Relaxed point defects in CdSi12O24 (Cm)

Each is one defect in a periodic cell, named by the atoms that it adds and removes. Nearby atoms may have rearranged, and its site needn't be the most stable one. Unless it was free, the lattice is the bulk crystal's, which may come from another functional.

One interstitial O atom (Cd2O49Si24, charge +3, atomic moments summing to 0.8 μB), loosely relaxed in r2SCAN:
75
Lattice="0.0001 0 10.0883 8.6652 -7.021 0.0001 8.6652 7.021 0.0001" pbc="T T T"
O 8.906 3.324 0.011
O 12.676 3.328 0.075
Cd 1.537 -1.125 0.759
Si 4.764 -0.039 1.31
Si 10.842 0.071 1.294
O 3.807 -1.384 1.402
Si 9.533 -2.797 1.468
O 9.923 -1.249 1.465
O 3.69 1.172 1.516
Si 3.635 2.799 1.452
Si 9.428 2.873 1.472
Si 12.356 3.991 1.481
O 9.953 1.385 1.618
O 10.691 3.968 1.668
O 10.787 -3.778 1.781
O 12.071 0.012 2.322
O 5.926 -0.067 2.395
O 4.716 3.489 2.402
O 8.309 -3.092 2.451
O 8.324 3.261 2.552
O 13.147 3.323 2.654
Si 12.586 -0.082 3.852
Si 6.531 -0.005 3.907
Si 5.005 4.034 3.921
Si 7.774 -2.888 3.966
O 13.486 -1.407 4
O 7.545 1.229 4.046
Si 7.838 2.816 4.038
Si 13.66 2.786 4.102
O 6.548 -3.875 4.247
O 7.335 -1.359 4.212
O 13.492 1.2 4.196
O 6.484 3.621 4.376
O 11.304 -0.145 4.839
O 12.581 -3.714 4.905
O 5.267 0.16 4.904
O 8.984 -3.246 4.985
O 9.034 3.174 5.051
O 12.738 3.559 5.163
Si 10.791 -0.063 6.366
Si 4.75 0.026 6.423
Si 3.668 2.897 6.423
Si 9.443 -2.869 6.463
Si 9.555 2.839 6.541
Si 3.68 -2.872 6.602
O 3.816 -1.261 6.629
O 9.82 -1.334 6.656
O 9.958 1.28 6.653
O 3.82 1.328 6.773
O 10.753 -3.829 6.875
O 10.817 3.766 6.948
O 12.061 -0.178 7.357
O 6.038 0.004 7.402
O 13.225 -3.277 7.459
O 8.355 -3.326 7.579
O 8.333 3.166 7.553
O 4.714 -3.481 7.681
Cd 10.549 -4.689 8.92
Si 6.614 -0.015 8.904
Si 12.612 -0.04 8.862
Si 7.801 -2.905 9.043
Si 13.6 -2.943 8.991
O 13.643 1.193 8.953
Si 7.791 2.824 9.016
Si 13.735 2.787 9.05
O 7.474 -1.35 9.176
O 7.572 1.239 9.208
O 13.382 -1.396 9.304
O 6.419 3.61 9.34
O 6.574 -3.827 9.487
O 0.966 0.58 9.806
O 12.515 -3.832 9.928
O 5.333 0.032 9.904
O 11.365 0.185 9.867
O 9.1 -3.252 10.018

Cd in place of one Si atom (Cd3O48Si23, charge -2), loosely relaxed in r2SCAN:
74
Lattice="0.0001 0 10.0883 8.6652 -7.021 0.0001 8.6652 7.021 0.0001" pbc="T T T"
Si 4.826 -0.019 0.945
O 3.876 -1.296 1.338
Si 10.827 0.002 1.288
Si 3.71 -2.884 1.394
O 3.919 1.281 1.357
Si 3.716 2.865 1.391
Si 9.551 -2.865 1.459
Si 9.532 2.844 1.46
O 9.991 -1.319 1.629
O 6.266 -0.053 1.561
O 9.924 1.283 1.616
O 10.834 -3.818 1.686
O 10.837 3.762 1.696
O 12.137 0.043 2.232
O 4.672 -3.577 2.496
O 8.432 -3.281 2.519
O 8.42 3.274 2.522
O 4.667 3.589 2.485
Cd 6.548 -0.001 3.663
Si 12.524 0.023 3.801
Si 13.718 -2.879 3.957
Cd 1.727 -0.011 3.997
Si 13.729 2.902 3.971
Si 7.949 -3.048 4.065
O 13.352 -1.312 4.095
O 13.401 1.324 4.108
Si 7.918 3.081 4.067
O 6.635 -4.007 4.24
O 6.63 4.08 4.216
O 7.693 -1.576 4.485
O 7.588 1.632 4.514
O 4.607 -0.037 4.631
O 11.199 0.032 4.724
O 9.161 -3.59 5.045
O 4.148 -3.308 5.028
O 4.161 3.31 5.019
O 9.145 3.592 5.045
Si 4.532 -0.014 6.195
Si 10.63 0.012 6.238
Si 3.731 -2.888 6.529
Si 9.56 -2.924 6.458
O 9.782 -1.321 6.489
O 9.736 1.315 6.491
Si 3.746 2.879 6.518
Si 9.538 2.923 6.46
O 3.702 1.296 6.728
O 3.69 -1.306 6.756
O 10.965 -3.571 6.923
O 10.949 3.558 6.924
O 5.971 -0.01 6.992
O 11.899 0.028 7.268
O 4.829 -3.557 7.512
O 8.408 -3.277 7.533
O 8.391 3.29 7.535
O 4.842 3.541 7.509
Cd 1.026 0.002 8.38
Si 6.4 -0.002 8.547
Si 12.537 0.006 8.75
O 7.311 -1.301 8.888
O 13.483 -1.28 8.947
O 7.286 1.316 8.889
Si 13.744 -2.868 8.974
Si 7.815 -2.828 8.961
O 13.508 1.27 8.961
Si 7.802 2.839 8.963
Si 13.755 2.862 8.978
O 6.615 -3.835 9.376
O 5.022 -0.007 9.401
O 6.605 3.845 9.386
O 11.328 0.008 9.834
O 12.731 -3.526 10.03
O 8.988 -3.023 10.046
O 8.979 3.027 10.046
O 12.739 3.508 10.038

Cd in place of one Si atom (Cd3O48Si23, charge -4), loosely relaxed in r2SCAN:
74
Lattice="0.0001 0 10.0883 8.6652 -7.021 0.0001 8.6652 7.021 0.0001" pbc="T T T"
Cd 16.548 0 0.774
Si 11.108 0.004 0.983
Si 4.735 -0.001 1.207
O 3.827 -1.31 1.306
O 10.119 -1.256 1.333
O 3.816 1.302 1.294
O 10.107 1.256 1.332
Si 3.741 -2.923 1.382
Si 9.655 -2.765 1.408
Si 9.653 2.767 1.411
Si 3.739 2.916 1.379
O 12.541 0.011 1.556
O 10.89 -3.735 1.774
O 10.89 3.736 1.773
O 4.819 -3.431 2.443
O 5.875 0.006 2.353
O 4.822 3.412 2.442
O 8.463 -2.964 2.472
O 8.466 2.971 2.48
Cd 14.344 -0.01 2.956
Cd 0.055 0.023 3.648
Si 6.414 0.002 3.88
Si 5.064 -4.044 3.964
Si 7.875 -2.785 3.959
Si 7.875 2.791 3.965
Si 5.059 4.031 3.962
O 7.317 -1.283 4.145
O 6.669 -3.79 4.223
O 13.256 -1.549 4.231
O 7.309 1.292 4.154
O 13.283 1.53 4.243
O 6.666 3.795 4.223
O 10.417 0.01 4.601
O 4.262 -2.958 4.929
O 5.143 -0.004 4.882
O 4.268 2.941 4.932
O 9.052 -3.084 5.011
O 9.052 3.085 5.018
Si 10.586 0.002 6.127
Si 3.754 -2.831 6.434
Si 4.686 -0.003 6.428
Si 3.754 2.824 6.436
Si 9.577 -2.815 6.505
Si 9.576 2.808 6.512
O 10.931 -3.67 6.708
O 10.935 3.655 6.714
O 3.76 -1.254 6.792
O 3.76 1.249 6.797
O 9.813 -1.288 6.869
O 12.047 0.009 6.93
O 9.797 1.279 6.876
O 6.055 -0.001 7.306
O 4.804 -3.507 7.459
O 8.432 -3.361 7.529
O 8.435 3.363 7.535
O 4.799 3.506 7.463
Si 12.523 0.005 8.463
O 13.488 -1.273 8.769
Si 6.672 0.001 8.8
O 13.493 1.277 8.775
Si 13.726 -2.841 8.906
Si 13.728 2.846 8.905
Si 7.895 -2.926 8.982
O 7.533 -1.338 9.025
O 7.523 1.347 9.028
Si 7.892 2.933 8.988
O 6.581 -3.801 9.327
O 6.581 3.814 9.328
O 11.217 0.004 9.408
O 5.454 -0.007 9.851
O 12.727 -3.491 9.999
O 12.728 3.497 9.996
O 9.043 -3.213 10.062
O 9.039 3.222 10.068

Cd in place of one Si atom (Cd3O48Si23, charge -3, atomic moments summing to 0.3 μB), loosely relaxed in r2SCAN:
74
Lattice="0.0001 0 10.0883 8.6652 -7.021 0.0001 8.6652 7.021 0.0001" pbc="T T T"
Si 11.108 0.009 0.916
Cd 16.183 -0.009 1.059
Si 4.756 -0.006 1.213
O 3.829 -1.309 1.302
O 10.159 -1.269 1.276
O 3.82 1.291 1.283
O 10.121 1.26 1.272
Si 3.745 -2.924 1.357
Si 9.667 -2.767 1.375
Si 9.658 2.768 1.378
Si 3.74 2.907 1.354
O 12.544 0.032 1.504
O 10.886 -3.759 1.752
O 10.89 3.745 1.751
O 4.804 -3.45 2.433
O 8.469 -2.921 2.441
O 5.862 0.005 2.388
O 4.805 3.421 2.43
O 8.469 2.935 2.45
Cd 13.973 -0.006 3.152
Si 7.89 -2.77 3.935
Si 6.405 0.004 3.913
Si 7.883 2.783 3.941
Si 5.065 -3.965 3.978
Si 5.055 3.955 3.97
O 6.687 -3.801 4.163
O 7.314 -1.284 4.17
Cd 16.869 -0.007 4.214
O 7.299 1.3 4.178
O 6.679 3.817 4.162
O 13.189 -1.656 4.327
O 13.226 1.642 4.353
O 10.526 0.017 4.534
O 4.313 -2.846 4.926
O 5.141 -0.004 4.922
O 4.32 2.835 4.93
O 9.067 -3.099 4.974
O 9.058 3.106 4.985
Si 10.65 0.006 6.066
Si 3.774 -2.806 6.434
Si 3.774 2.798 6.435
Si 9.609 -2.81 6.462
Si 4.707 -0.004 6.475
Si 9.602 2.808 6.471
O 10.948 -3.689 6.659
O 10.952 3.674 6.665
O 9.868 -1.283 6.797
O 9.847 1.278 6.806
O 3.774 -1.248 6.855
O 12.105 0.014 6.888
O 3.775 1.241 6.858
O 6.088 -0.002 7.329
O 4.815 -3.53 7.431
O 4.811 3.526 7.434
O 8.464 -3.337 7.498
O 8.463 3.344 7.508
Si 12.559 0.006 8.425
O 13.515 -1.271 8.766
Si 6.715 0 8.816
O 13.531 1.27 8.77
Si 13.743 -2.844 8.883
Si 13.751 2.845 8.882
Si 7.923 -2.923 8.956
O 7.584 -1.335 9.033
O 7.564 1.347 9.038
Si 7.916 2.933 8.964
O 6.608 -3.803 9.292
O 6.601 3.814 9.297
O 11.24 0.008 9.355
O 5.506 -0.015 9.878
O 12.747 -3.499 9.981
O 9.063 -3.248 10.038
O 9.056 3.263 10.044
O 12.753 3.5 9.977

Cd in place of one O atom (Cd3O47Si24, charge +2), loosely relaxed in r2SCAN:
74
Lattice="0.0001 0 10.0883 8.6652 -7.021 0.0001 8.6652 7.021 0.0001" pbc="T T T"
O 4.166 3.357 0.066
O 12.713 3.692 0.079
Si 4.703 0.025 1.39
Si 10.92 0.043 1.405
Si 9.481 2.827 1.411
Si 3.558 -2.848 1.518
Si 9.529 -2.764 1.488
Cd 1.076 -0.644 1.501
Si 3.677 2.966 1.546
O 10.595 4.016 1.646
O 10.764 -3.793 1.71
O 3.678 -1.221 1.709
O 10.015 -1.243 1.757
O 3.905 1.375 1.785
O 10.107 1.397 1.759
O 6.047 -0.136 2.26
O 12.28 0.052 2.294
O 8.258 3.144 2.421
O 8.334 -3.15 2.492
O 13.197 -3.166 2.587
O 13 3.33 2.627
Cd 16.16 -0.85 3.059
Si 6.514 -0.09 3.817
Si 12.848 0.262 3.8
Si 7.821 2.758 3.937
Si 7.707 -3.013 3.967
Si 13.728 -2.707 4.029
O 13.943 -1.036 3.982
O 7.482 1.189 4.04
Si 13.56 2.623 3.981
O 6.484 -4.086 4.096
O 7.209 -1.487 4.206
O 6.568 3.759 4.259
O 5.215 0.14 4.739
O 11.657 0 4.851
O 9.015 3.146 4.943
O 8.84 -3.379 5.053
O 12.706 -3.209 5.155
O 12.735 3.308 5.19
Si 4.601 0.062 6.223
O 3.675 -1.261 6.309
O 9.862 -1.288 6.288
Si 10.88 -0.05 6.273
Si 9.445 -2.834 6.447
O 3.737 1.418 6.448
Si 9.537 2.81 6.443
Si 12.301 -3.984 6.529
Si 3.622 -2.872 6.5
O 10.024 1.283 6.503
O 10.748 3.798 6.838
O 10.752 -3.697 6.873
O 12.007 -0.205 7.412
O 5.752 -0.014 7.351
O 8.304 3.036 7.456
O 8.311 -3.035 7.568
O 4.636 3.614 7.647
O 4.635 -3.309 7.672
Si 6.29 0.015 8.868
Si 12.563 0.013 8.905
O 13.39 1.393 9.015
Si 7.761 2.812 8.953
Si 4.998 -4.041 9.06
Si 7.759 -2.759 9.053
Si 13.733 -2.836 9.092
O 7.138 1.346 9.137
O 7.221 -1.248 9.179
Cd 1.786 0.695 9.186
O 13.514 -1.248 9.253
O 6.644 3.921 9.316
O 6.559 -3.794 9.395
O 5.015 0.007 9.893
O 11.315 0.042 9.933
O 8.998 2.977 9.982
O 8.996 -2.972 10.07

Cd in place of one O atom (Cd3O47Si24, charge -2), loosely relaxed in r2SCAN:
74
Lattice="0.0001 0 10.0883 8.6652 -7.021 0.0001 8.6652 7.021 0.0001" pbc="T T T"
Si 10.773 0.004 1.208
Si 9.52 -2.859 1.423
O 9.835 -1.285 1.434
Si 4.806 -0.034 1.373
Si 9.559 2.891 1.397
Si 3.779 -3.005 1.539
O 9.876 1.315 1.524
Si 3.69 2.87 1.477
O 3.861 1.263 1.618
O 4.046 -1.404 1.728
O 10.842 3.799 1.71
O 10.823 -3.75 1.784
O 12.046 -0.083 2.155
O 6.151 0.129 2.264
O 8.389 3.295 2.431
O 8.327 -3.145 2.46
O 13.3 3.091 2.501
O 4.695 3.642 2.472
Si 6.725 0.131 3.779
Si 12.499 0.225 3.756
Si 13.716 -2.695 3.909
Si 7.796 -2.615 3.905
O 13.534 -1.115 3.939
O 7.875 -0.98 3.949
Si 7.864 3.068 3.935
Si 13.903 2.607 4.03
O 7.412 1.538 4.119
O 6.289 -2.994 4.193
O 6.612 4.024 4.225
O 11.17 -0.336 4.691
Cd 0.843 -0.148 4.68
O 5.48 -0.064 4.777
O 12.777 -3.479 4.981
O 8.897 -3.16 4.974
O 9.058 3.364 4.979
O 12.695 3.238 5.055
Cd 15.451 0.813 5.426
Si 4.753 -0.077 6.21
Si 10.721 -0.086 6.205
O 3.859 -1.401 6.333
O 3.852 1.26 6.332
Si 3.727 -3.019 6.411
Si 9.476 -2.895 6.445
O 9.833 1.255 6.395
Si 9.558 2.843 6.426
Si 3.671 2.862 6.367
O 10.793 -3.805 6.674
O 9.811 -1.336 6.696
O 10.867 3.662 6.874
O 11.995 0.014 7.22
O 5.893 -0.053 7.365
O 8.34 -3.295 7.517
O 8.35 3.109 7.471
O 4.623 3.462 7.526
O 4.742 -3.516 7.573
Cd 0.198 0.042 7.735
Si 12.518 -0.012 8.745
Si 6.49 -0.06 8.86
Si 7.827 -2.937 8.998
Si 13.646 -2.946 8.968
O 13.374 -1.361 9.011
O 13.446 1.273 9.034
Si 7.811 2.823 8.959
Si 13.702 2.866 9.016
O 7.405 -1.37 9.089
O 7.389 1.262 9.095
O 6.539 3.772 9.269
O 6.587 -3.885 9.377
O 11.236 0.03 9.735
O 5.259 -0.054 9.906
O 9.031 -3.242 10.022
O 8.991 3.166 9.997
O 12.724 -3.698 10.058
O 12.765 3.617 10.085

Cd in place of one O atom (Cd3O47Si24, charge -1, atomic moments summing to 0.4 μB), loosely relaxed in r2SCAN:
74
Lattice="0.0001 0 10.0883 8.6652 -7.021 0.0001 8.6652 7.021 0.0001" pbc="T T T"
O 12.79 3.623 0.001
Si 10.792 0.021 1.227
Si 9.532 -2.854 1.424
Si 4.808 -0.033 1.376
Si 9.546 2.893 1.396
Si 3.758 -2.996 1.527
O 9.899 -1.287 1.509
O 9.89 1.321 1.545
Si 3.682 2.87 1.493
O 3.872 1.266 1.648
O 10.823 3.819 1.69
O 10.808 -3.775 1.797
O 4.059 -1.41 1.752
O 12.095 -0.003 2.156
O 6.166 0.122 2.249
O 8.313 -3.164 2.426
O 8.379 3.278 2.442
O 13.232 3.059 2.502
O 4.667 3.681 2.485
Si 12.614 0.257 3.706
Si 6.706 0.101 3.775
Si 7.768 -2.72 3.889
Si 13.722 -2.687 3.921
Si 7.861 3.028 3.943
O 7.763 -1.092 3.977
O 13.585 -1.085 3.953
Si 13.754 2.523 4.013
O 7.438 1.485 4.126
O 6.306 -3.269 4.178
O 6.605 3.988 4.242
Cd 0.925 -0.142 4.595
O 11.311 -0.058 4.7
O 5.444 -0.075 4.754
O 12.763 -3.419 5.005
O 8.888 -3.226 4.952
O 9.052 3.344 4.986
O 12.641 3.167 5.089
Cd 15.554 0.874 5.453
Si 4.736 -0.08 6.196
Si 10.773 -0.015 6.209
O 3.844 -1.415 6.3
O 3.838 1.262 6.307
Si 9.497 -2.89 6.4
Si 3.668 2.868 6.374
Si 12.365 3.994 6.431
O 9.897 -1.333 6.531
O 9.828 1.269 6.456
Si 9.532 2.856 6.451
O 10.783 -3.829 6.669
O 10.838 3.687 6.894
O 12.023 0.037 7.244
O 5.865 -0.06 7.357
O 8.362 -3.216 7.497
O 8.316 3.138 7.476
O 4.611 3.455 7.542
O 4.732 -3.518 7.574
Cd 0.087 -0.022 7.698
Si 12.538 -0.002 8.773
Si 6.462 -0.049 8.855
Si 7.845 -2.895 8.985
Si 13.635 -2.949 8.986
O 13.377 -1.359 9.022
Si 7.787 2.831 8.966
Si 13.726 2.874 9.018
O 7.394 -1.342 9.092
O 7.355 1.275 9.085
O 13.477 1.278 9.052
O 6.616 -3.869 9.348
O 6.527 3.785 9.292
O 11.252 0.038 9.757
O 5.229 -0.057 9.901
O 9.058 -3.181 10.005
O 8.981 3.153 9.996
O 12.708 -3.697 10.073

Si in place of one Cd atom (CdO48Si25, charge -2), loosely relaxed in r2SCAN:
74
Lattice="0.0001 0 10.0883 8.6652 -7.021 0.0001 8.6652 7.021 0.0001" pbc="T T T"
Si 4.767 0.001 1.196
Si 3.672 -2.88 1.4
Si 9.488 -2.883 1.398
Si 10.711 -0.002 1.361
Si 3.671 2.876 1.407
Si 9.493 2.879 1.396
O 3.847 -1.294 1.465
O 3.842 1.289 1.477
O 9.813 -1.309 1.601
O 9.81 1.303 1.597
O 10.807 -3.745 1.695
O 10.81 3.741 1.699
O 6.024 0.002 2.213
O 8.324 -3.284 2.434
O 11.968 0.001 2.374
O 8.335 3.284 2.433
O 4.651 -3.61 2.463
O 4.649 3.611 2.468
Si 6.542 0.003 3.76
Si 7.846 -2.857 3.918
O 7.492 -1.292 3.94
Si 12.615 0 3.854
O 7.491 1.299 3.94
Si 7.853 2.861 3.916
Si 13.691 -2.919 3.965
O 13.526 -1.309 4.034
O 13.53 1.308 4.03
Si 13.685 2.918 3.961
O 6.558 -3.754 4.285
O 6.571 3.768 4.278
O 5.34 0.005 4.785
Si 2.433 0.033 4.882
O 11.42 0.003 4.936
O 12.734 -3.633 5.028
O 9.049 -3.114 4.954
O 9.06 3.11 4.95
O 12.714 3.621 5.02
Si 4.46 0.002 6.255
Si 10.839 0.001 6.445
Si 3.709 -2.944 6.543
Si 9.543 -2.858 6.466
Si 3.708 2.933 6.547
Si 9.548 2.865 6.465
O 9.915 -1.29 6.663
Cd 0.75 0.01 6.667
O 9.931 1.302 6.671
O 10.82 -3.738 6.846
O 10.816 3.759 6.84
O 4.224 -1.521 7.027
O 4.217 1.513 7.053
O 6.053 0.001 7.155
O 8.315 -3.193 7.456
O 13.22 -3.016 7.475
O 12.086 -0.006 7.478
O 13.207 3 7.472
O 8.319 3.198 7.455
Si 6.492 0.003 8.672
Si 7.793 -2.83 8.934
Si 7.799 2.834 8.934
Si 13.667 -2.837 8.998
Si 12.601 -0.005 9.008
Si 13.661 2.826 8.995
O 7.424 -1.28 9.066
O 7.43 1.284 9.064
O 6.522 -3.763 9.262
O 13.525 -1.268 9.347
O 13.532 1.256 9.342
O 6.534 3.771 9.269
O 5.271 0.004 9.758
O 11.275 -0.002 9.939
O 12.709 -3.655 10.005
O 8.976 -3.169 9.989
O 8.986 3.17 9.986
O 12.697 3.64 9.998

Si in place of one Cd atom (CdO48Si25, charge -4), loosely relaxed in r2SCAN:
74
Lattice="0.0001 0 10.0883 8.6652 -7.021 0.0001 8.6652 7.021 0.0001" pbc="T T T"
O 4.137 3.115 0.013
Si 9.452 -2.964 1.346
O 3.776 -1.395 1.313
Si 4.695 -0.07 1.254
Si 10.723 -0.049 1.272
Si 12.336 4.035 1.369
O 9.941 -1.423 1.545
Si 3.615 2.751 1.48
Si 9.483 2.788 1.461
O 10.714 -3.916 1.562
O 9.726 1.183 1.551
O 3.84 1.188 1.774
O 10.863 3.549 1.831
O 5.994 -0.26 2.202
O 12.001 0.106 2.244
O 4.777 -3.509 2.427
O 13.119 -3.406 2.544
O 8.353 -3.322 2.462
O 8.316 3.181 2.488
Si 6.522 -0.152 3.747
Si 12.695 0.087 3.711
O 13.64 -1.187 3.807
Si 5.088 -4.044 3.92
O 7.719 -1.247 3.881
O 7.273 1.27 3.911
O 13.658 1.365 3.875
Si 7.672 2.817 3.94
Si 7.945 -2.836 3.952
Si 13.563 -2.816 3.993
O 6.457 3.814 4.219
O 6.587 -3.634 4.341
O 5.381 -0.527 4.767
O 11.502 0.147 4.801
O 12.655 3.525 4.944
O 9.122 -3.15 4.989
O 8.86 3.079 4.998
O 12.479 -3.05 5.118
O 4.925 1.798 5.587
Si 4.601 0.177 6.139
Si 10.852 0.089 6.285
Si 3.632 2.709 6.309
O 9.704 -1.018 6.38
Si 2.374 0.752 6.355
Si 9.55 2.977 6.444
Si 3.709 -2.937 6.463
Si 9.602 -2.665 6.478
O 10.15 1.492 6.631
O 10.744 4.033 6.596
O 4.432 -1.611 6.832
O 10.945 -3.226 7.056
O 12.053 -0.147 7.34
O 5.929 0.278 7.269
O 8.296 -2.973 7.414
O 12.935 2.882 7.446
O 8.408 3.228 7.547
O 4.692 3.365 7.526
Si 6.4 0.105 8.752
Cd 1.461 0.245 8.792
Si 7.663 -2.797 8.866
Si 12.551 -0.176 8.869
Si 13.575 2.663 8.897
O 6.415 -3.814 9.035
Si 7.834 2.847 9.001
Si 4.97 3.902 8.967
O 7.184 -1.283 9.091
O 7.485 1.277 9.126
O 13.318 -1.532 9.193
O 13.558 1.061 9.157
O 6.554 3.751 9.344
O 11.244 -0.01 9.83
O 5.196 0.187 9.84
O 8.778 -3.133 9.99
O 12.65 3.373 10.02
O 9.027 3.154 10.057

Si in place of one Cd atom (CdO48Si25, charge -1, atomic moments summing to 0.3 μB), loosely relaxed in r2SCAN:
74
Lattice="0.0001 0 10.0883 8.6652 -7.021 0.0001 8.6652 7.021 0.0001" pbc="T T T"
Si 4.769 0.001 1.203
Si 3.672 -2.878 1.4
Si 9.488 -2.877 1.405
Si 10.711 -0.002 1.375
Si 3.669 2.877 1.403
Si 9.496 2.874 1.406
O 3.846 -1.289 1.49
O 3.843 1.288 1.497
O 9.81 -1.307 1.617
O 9.811 1.303 1.617
O 10.804 -3.75 1.7
O 10.811 3.746 1.708
O 6.036 0.002 2.207
O 8.323 -3.282 2.44
O 11.97 -0.003 2.384
O 8.333 3.282 2.44
O 4.654 -3.612 2.457
O 4.65 3.614 2.46
Si 6.548 0.002 3.752
Si 7.839 -2.858 3.921
Si 12.616 -0.001 3.862
Si 7.845 2.86 3.92
Si 13.691 -2.914 3.954
O 7.484 -1.294 3.966
O 13.527 -1.311 4.049
O 7.486 1.297 3.964
O 13.53 1.307 4.043
Si 13.687 2.911 3.951
O 6.556 -3.758 4.295
O 6.563 3.763 4.289
Si 2.449 0.002 4.791
O 5.317 0.006 4.761
O 11.425 0.002 4.949
O 12.717 -3.646 5.005
O 9.045 -3.126 4.955
O 9.051 3.122 4.955
O 12.707 3.637 5
Si 4.506 0.002 6.248
Si 3.72 -2.978 6.538
Si 9.545 -2.853 6.461
Si 10.858 0.001 6.458
Si 9.549 2.859 6.463
Si 3.721 2.98 6.544
O 9.94 -1.3 6.677
Cd 0.787 0.01 6.735
O 9.953 1.308 6.685
O 10.805 -3.791 6.793
O 10.804 3.804 6.789
O 4.167 -1.511 6.951
O 4.156 1.51 6.959
O 6.028 0.008 7.158
O 8.336 -3.216 7.463
O 13.22 -3.004 7.486
O 12.101 -0.008 7.495
O 13.206 2.996 7.481
O 8.339 3.218 7.464
Si 6.486 0.004 8.674
Si 7.798 -2.833 8.934
Si 7.806 2.837 8.938
Si 13.673 -2.829 9.019
O 7.419 -1.282 9.032
Si 12.597 -0.003 9.033
O 7.424 1.287 9.035
Si 13.664 2.825 9.012
O 6.527 -3.768 9.255
O 6.539 3.775 9.265
O 13.524 -1.267 9.374
O 13.526 1.261 9.367
O 5.267 0.005 9.762
O 11.264 -0.002 9.949
O 12.707 -3.676 9.993
O 8.978 -3.156 9.993
O 8.99 3.158 9.993
O 12.697 3.666 9.989

Si in place of one Cd atom (CdO48Si25, charge -3, atomic moments summing to 0.3 μB), loosely relaxed in r2SCAN:
74
Lattice="0.0001 0 10.0883 8.6652 -7.021 0.0001 8.6652 7.021 0.0001" pbc="T T T"
O 4.137 3.112 0.023
O 3.749 -1.393 1.297
Si 4.683 -0.074 1.264
Si 10.729 -0.046 1.267
Si 9.453 -2.956 1.351
Si 12.331 4.032 1.374
O 9.954 -1.424 1.548
O 9.727 1.184 1.538
Si 3.606 2.746 1.485
Si 9.478 2.785 1.464
O 10.701 -3.935 1.554
O 3.803 1.175 1.769
O 10.851 3.563 1.827
O 5.969 -0.265 2.224
O 12.007 0.119 2.236
O 4.768 -3.494 2.439
O 8.357 -3.324 2.468
O 8.309 3.176 2.492
O 13.103 -3.421 2.558
Si 12.692 0.094 3.707
O 13.633 -1.187 3.801
Si 6.522 -0.158 3.759
Si 5.087 -4.037 3.929
O 7.719 -1.249 3.888
O 7.259 1.268 3.931
O 13.652 1.373 3.882
Si 7.669 2.814 3.946
Si 7.945 -2.838 3.957
Si 13.559 -2.811 3.993
O 6.445 3.803 4.231
O 6.587 -3.633 4.344
O 5.385 -0.545 4.788
O 11.498 0.142 4.795
O 9.122 -3.163 4.995
O 8.858 3.084 5.001
O 12.663 3.548 4.955
O 12.479 -3.051 5.128
O 4.865 1.768 5.582
Si 4.623 0.14 6.159
Si 2.368 0.757 6.15
Si 10.86 0.088 6.282
Si 3.627 2.736 6.32
O 9.723 -1.032 6.389
Si 9.55 2.973 6.445
Si 3.707 -2.934 6.474
Si 9.602 -2.67 6.48
O 10.153 1.489 6.629
O 10.742 4.036 6.608
O 4.403 -1.586 6.849
O 10.938 -3.264 7.055
O 12.064 -0.147 7.333
O 5.912 0.294 7.294
O 8.303 -2.975 7.423
O 12.946 2.898 7.456
O 4.682 3.326 7.543
O 8.411 3.225 7.552
Cd 1.677 0.376 8.624
Si 6.403 0.108 8.774
Si 7.664 -2.798 8.874
Si 12.554 -0.177 8.864
Si 13.581 2.659 8.906
O 6.426 -3.826 9.045
Si 7.836 2.846 9.005
Si 4.971 3.897 8.975
O 7.175 -1.287 9.096
O 7.487 1.277 9.14
O 13.322 -1.538 9.178
O 13.568 1.055 9.157
O 6.556 3.755 9.339
O 11.249 -0.015 9.824
O 5.192 0.191 9.853
O 8.778 -3.138 9.997
O 12.654 3.368 10.029
O 9.019 3.181 10.064

Si in place of one O atom (Cd2O47Si25, charge +2), loosely relaxed in r2SCAN:
74
Lattice="0.0001 0 10.0883 8.6652 -7.021 0.0001 8.6652 7.021 0.0001" pbc="T T T"
Cd 9.211 6.236 0.13
O 13.118 -3.378 0.537
Si 10.701 -0.011 1.19
Si 9.577 2.845 1.233
Si 9.5 -2.878 1.433
Si 3.702 -2.843 1.392
Si 4.715 0.032 1.369
O 9.756 1.291 1.488
O 9.827 -1.301 1.553
O 3.7 -1.228 1.553
O 10.817 3.747 1.68
O 10.823 -3.743 1.784
O 3.94 1.375 1.825
Si 3.75 2.995 1.855
Si 7.581 5.165 1.996
O 12.008 0.07 2.121
O 6.016 -0.216 2.291
O 8.324 3.433 2.255
O 4.688 -3.572 2.423
O 8.333 -3.249 2.482
Si 12.626 -0.046 3.607
Cd 9.349 6.446 3.587
O 13.392 -1.462 3.74
O 7.641 1.231 3.727
Si 13.412 -3.082 3.835
Si 6.644 -0.058 3.764
O 13.673 1.17 3.784
Si 7.767 2.806 3.767
O 6.375 3.597 3.823
Si 13.716 2.784 3.859
Si 7.842 -2.92 3.981
O 7.504 -1.346 4.156
O 6.53 -3.797 4.301
O 11.442 0.042 4.69
O 5.473 0.233 4.831
O 8.869 3.291 4.822
O 12.617 3.32 4.915
O 9.028 -3.296 5.004
O 12.858 -3.548 5.275
O 3.9 -1.378 6.209
Si 10.842 0.045 6.185
Si 4.761 -0.018 6.264
O 9.866 1.328 6.328
Si 9.474 2.881 6.292
Si 12.307 4.054 6.319
O 9.992 -1.288 6.445
Si 9.538 -2.833 6.467
O 3.751 1.21 6.549
O 10.723 3.843 6.619
Si 3.641 2.819 6.658
O 10.771 -3.789 6.881
O 12.05 0.138 7.253
O 8.284 3.16 7.347
O 5.902 -0.102 7.399
O 4.56 -3.62 7.463
O 8.326 -3.003 7.509
O 4.496 3.312 7.941
Si 12.51 0.04 8.796
Si 6.445 0.016 8.911
Si 7.797 2.877 8.851
Si 13.645 2.92 8.943
Si 7.789 -2.806 9.011
O 13.393 -1.292 9.039
O 13.401 1.339 9.148
O 7.334 1.36 9.078
O 6.527 -3.784 9.234
Si 13.7 -2.863 9.204
O 7.351 -1.265 9.272
O 6.651 3.94 9.266
O 11.181 0.003 9.737
O 9.069 3.193 9.84
O 5.177 0.124 9.916
O 4.051 -3.256 9.973
O 8.972 -3.216 10.037
